Relaxed structures: P63/mmc Zn(0001) on Im-3m W(110)

6 cells of Zn(0001) on 5 of W(110), with [11-20] along [1-13]; the film is strained by +0.2% and −1.8% in the plane and +2.2% along its normal. The learned potential PET-MAD placed the film on the substrate, for up to three pairs of terminations. DFT then relaxed up to 6 Å on each side of the interface, with the rest of the substrate held and the rest of the film rigid, and the same atoms of each slab alone.

The interface (W30Zn30), relaxed in r2SCAN+rVV10:
60
Lattice="0.9119 5.1584 0 -6.3832 2.5792 0 0 0 36" pbc="T T F"
W -1.823 1.292 6.573
W -5.47 3.872 6.573
W -2.735 3.872 6.573
W 0.001 3.872 6.573
W -3.647 6.451 6.573
W -6.382 2.58 8.724
W -3.646 2.58 8.724
W -0.911 2.58 8.724
W -4.558 5.16 8.724
W -1.822 5.16 8.724
W -1.824 1.29 10.952
W -5.471 3.869 10.952
W -2.736 3.869 10.952
W 0 3.869 10.952
W -3.647 6.448 10.952
W -6.379 2.578 13.185
W -3.641 2.579 13.183
W -0.911 2.577 13.184
W -4.556 5.157 13.186
W -1.821 5.157 13.188
W -1.829 1.279 15.427
W -5.463 3.865 15.401
W -2.72 3.875 15.43
W -0.002 3.868 15.415
W -3.632 6.441 15.417
W -0.906 2.544 17.59
W -3.62 2.607 17.603
W -4.568 5.164 17.598
W -5.449 7.72 17.584
W -1.823 5.152 17.753
Zn 0.187 3.625 19.757
Zn -3.739 6.699 19.769
Zn -0.215 1.042 19.975
Zn -2.217 2.538 19.957
Zn -4.084 4.13 19.989
Zn -1.735 5.148 20.449
Zn -4.702 5.69 22.122
Zn -0.762 2.267 22.253
Zn -5.175 3.115 22.301
Zn -3.211 1.42 22.503
Zn -2.755 3.952 22.485
Zn -0.25 4.808 22.525
Zn -0.248 0.82 24.79
Zn -2.224 2.539 24.79
Zn 0.208 3.399 24.79
Zn -4.2 4.259 24.79
Zn -1.768 5.119 24.79
Zn -3.744 6.838 24.79
Zn -3.191 1.401 27.125
Zn -0.76 2.26 27.125
Zn -5.167 3.12 27.125
Zn -2.735 3.98 27.125
Zn -0.304 4.84 27.125
Zn -4.711 5.699 27.125
Zn -0.258 0.833 29.541
Zn -2.233 2.552 29.541
Zn 0.198 3.412 29.541
Zn -4.209 4.272 29.541
Zn -1.777 5.132 29.541
Zn -3.753 6.851 29.541

The strained slab of P63/mmc Zn(0001) alone (Zn30), relaxed in r2SCAN+rVV10:
30
Lattice="0.9119 5.1584 0 -6.3832 2.5792 0 0 0 23.04" pbc="T T F"
Zn -0.245 0.765 6.74
Zn -2.22 2.484 6.74
Zn 0.211 3.344 6.741
Zn -4.196 4.204 6.742
Zn -1.765 5.064 6.742
Zn -3.74 6.783 6.738
Zn -3.184 1.334 9.144
Zn -0.752 2.193 9.145
Zn -5.16 3.053 9.144
Zn -2.728 3.913 9.144
Zn -0.296 4.773 9.144
Zn -4.704 5.633 9.146
Zn -0.238 0.756 11.512
Zn -2.213 2.475 11.512
Zn 0.218 3.335 11.512
Zn -4.189 4.194 11.512
Zn -1.758 5.054 11.512
Zn -3.733 6.774 11.512
Zn -3.181 1.336 13.846
Zn -0.749 2.196 13.846
Zn -5.156 3.056 13.846
Zn -2.725 3.915 13.846
Zn -0.293 4.775 13.846
Zn -4.7 5.635 13.846
Zn -0.247 0.768 16.262
Zn -2.223 2.488 16.262
Zn 0.209 3.348 16.262
Zn -4.198 4.207 16.262
Zn -1.767 5.067 16.262
Zn -3.743 6.787 16.262
